Relaxed structures: Nb7S12

Sheets with different numbers of (001) layers were taken from layered Nb7S12, stacked as in the bulk. Each sheet stands free in vacuum, and its atoms and in-plane lattice relaxed.

Nb7S12 (C2/m), relaxed in rev-vdW-DF2 (Quantum ESPRESSO):
{"group": "C2/m", "cell": {"a": 5.747, "b": 9.954, "c": 12.492, "beta": 98.84}, "sites": [["Nb", "2a", 0, 0, 0], ["Nb", "4i", 0.0847, 0, 0.2534], ["Nb", "8j", 0.0846, 0.3333, 0.253], ["S", "4i", 0.2041, 0.5, 0.1228], ["S", "4i", 0.2066, 0, 0.62], ["S", "8j", 0.2063, 0.3332, 0.62], ["S", "8j", 0.2095, 0.1685, 0.1228]]}

A sheet of Nb7S12 (C2/m), 1 layer, relaxed in r2SCAN+D3(BJ) (VASP):
19
Lattice="5.7532 0 0 -2.8766 4.9824 0 0 0 22.3759" pbc="T T F"
S 1.922 0 6.527
S -0.961 1.664 6.527
S 1.916 3.318 6.527
Nb 0 0 8.076
Nb 2.877 1.661 8.083
Nb 0 3.322 8.083
S 1.933 0 9.676
S -0.966 1.674 9.676
S 1.91 3.309 9.676
Nb 0 0 11.188
S 3.82 0 12.699
S 0.966 1.674 12.699
S -1.91 3.309 12.699
Nb 0 0 14.3
Nb 2.877 1.661 14.292
Nb 0 3.322 14.292
S 3.831 0 15.848
S 0.961 1.664 15.848
S -1.916 3.318 15.848

A sheet of Nb7S12 (C2/m), 1 layer, relaxed in rev-vdW-DF2 (Quantum ESPRESSO):
19
Lattice="5.7496 0 0 -2.8748 4.9793 0 0 0 22.3759" pbc="T T F"
S 1.917 0 6.498
S -0.959 1.66 6.498
S 1.916 3.319 6.498
Nb 0 0 8.065
Nb 2.875 1.66 8.068
Nb 0 3.32 8.068
S 1.938 0 9.672
S -0.969 1.679 9.672
S 1.906 3.301 9.672
Nb 0 0 11.188
S 3.811 0 12.703
S 0.969 1.679 12.703
S -1.906 3.301 12.703
Nb 0 0 14.311
Nb 2.875 1.66 14.308
Nb 0 3.32 14.308
S 3.832 0 15.878
S 0.959 1.66 15.878
S -1.916 3.319 15.878

A sheet of Nb7S12 (C2/m), 2 layers, relaxed in r2SCAN+D3(BJ) (VASP):
38
Lattice="5.7499 0 0 -2.875 4.9793 0 0 0 34.6947" pbc="T T F"
S 1.92 0 6.522
S -0.96 1.663 6.522
S 1.915 3.317 6.522
Nb 0 0 8.071
Nb 2.875 1.66 8.079
Nb 0 3.319 8.079
S 1.932 0 9.673
S -0.965 1.673 9.673
S 1.91 3.306 9.673
Nb 0 0 11.183
S 3.82 0 12.697
S 0.966 1.672 12.697
S -1.909 3.307 12.697
Nb 0.001 0 14.3
Nb 2.876 1.66 14.291
Nb 0.001 3.319 14.291
S 3.829 0 15.844
S 0.962 1.664 15.844
S -1.913 3.315 15.844
S 5.748 0 18.851
S 2.866 1.664 18.851
S -0.009 3.315 18.851
Nb 3.827 0 20.394
Nb 0.951 1.66 20.403
Nb 3.826 3.319 20.403
S 0.007 0 21.998
S 2.861 1.672 21.998
S -0.014 3.307 21.998
Nb 3.827 0 23.511
S 1.895 0 25.022
S -0.957 1.673 25.022
S 1.918 3.306 25.022
Nb 3.827 0 26.624
Nb 0.952 1.66 26.616
Nb 3.827 3.319 26.616
S 1.907 0 28.173
S 4.787 1.663 28.173
S 1.912 3.317 28.173

A sheet of Nb7S12 (C2/m), 2 layers, relaxed in rev-vdW-DF2 (Quantum ESPRESSO):
38
Lattice="5.7486 0 0 -2.8743 4.9785 0 0 0 34.6947" pbc="T T F"
S 1.916 0 6.482
S -0.958 1.66 6.482
S 1.916 3.319 6.482
Nb 0 0 8.049
Nb 2.874 1.66 8.051
Nb 0 3.319 8.051
S 1.938 0 9.656
S -0.969 1.678 9.656
S 1.906 3.3 9.656
Nb 0 0 11.17
S 3.812 0 12.688
S 0.969 1.677 12.688
S -1.905 3.301 12.688
Nb 0 0 14.298
Nb 2.875 1.66 14.294
Nb 0 3.319 14.294
S 3.831 0 15.862
S 0.959 1.661 15.861
S -1.915 3.317 15.861
S 5.744 0 18.833
S 2.867 1.661 18.833
S -0.007 3.317 18.833
Nb 3.826 0 20.396
Nb 0.952 1.66 20.401
Nb 3.826 3.319 20.401
S 0.014 0 22.007
S 2.857 1.677 22.007
S -0.017 3.301 22.007
Nb 3.826 0 23.525
S 1.888 0 25.039
S -0.954 1.678 25.039
S 1.921 3.3 25.039
Nb 3.826 0 26.646
Nb 0.952 1.66 26.643
Nb 3.826 3.319 26.643
S 1.91 0 28.213
S 4.784 1.66 28.213
S 1.91 3.319 28.213
